Relaxed crystal structures

ZrC (Fm-3m), relaxed in r2SCAN:
{"group": "Fm-3m", "cell": {"a": 4.711}, "sites": [["Zr", "4a", 0, 0, 0], ["C", "4b", 0.5, 0.5, 0.5]]}

ScZrCN (P4/mmm), relaxed in r2SCAN:
{"group": "P4/mmm", "cell": {"a": 3.268, "c": 4.607}, "sites": [["Zr", "1a", 0, 0, 0], ["Sc", "1d", 0.5, 0.5, 0.5], ["C", "1c", 0.5, 0.5, 0], ["N", "1b", 0, 0, 0.5]]}

ScZrCN (R3m), relaxed in r2SCAN:
{"group": "R3m", "cell": {"a": 3.271, "c": 15.998}, "sites": [["Zr", "3a", 0, 0, 0], ["C", "3a", 0, 0, 0.7463], ["Sc", "3a", 0, 0, 0.4995], ["N", "3a", 0, 0, 0.2487]]}

ZrSi (Cmcm), relaxed in r2SCAN:
{"group": "Cmcm", "cell": {"a": 3.768, "b": 9.945, "c": 3.761}, "sites": [["Zr", "4c", 0, 0.1451, 0.25], ["Si", "4c", 0, 0.4221, 0.25]]}

ScZrCN (P4/nmm), relaxed in r2SCAN:
{"group": "P4/nmm", "origin": 2, "cell": {"a": 3.267, "c": 9.221}, "sites": [["Zr", "2c", 0.25, 0.25, 0.1311], ["N", "2c", 0.25, 0.25, 0.3792], ["Sc", "2c", 0.25, 0.25, 0.6187], ["C", "2c", 0.25, 0.25, 0.871]]}

ScZr2NbC4 (I4/mmm), relaxed in r2SCAN:
{"group": "I4/mmm", "cell": {"a": 4.624, "c": 9.287}, "sites": [["Sc", "2a", 0, 0, 0], ["Nb", "2b", 0, 0, 0.5], ["Zr", "4d", 0, 0.5, 0.25], ["C", "4c", 0, 0.5, 0], ["C", "4e", 0, 0, 0.2579]]}
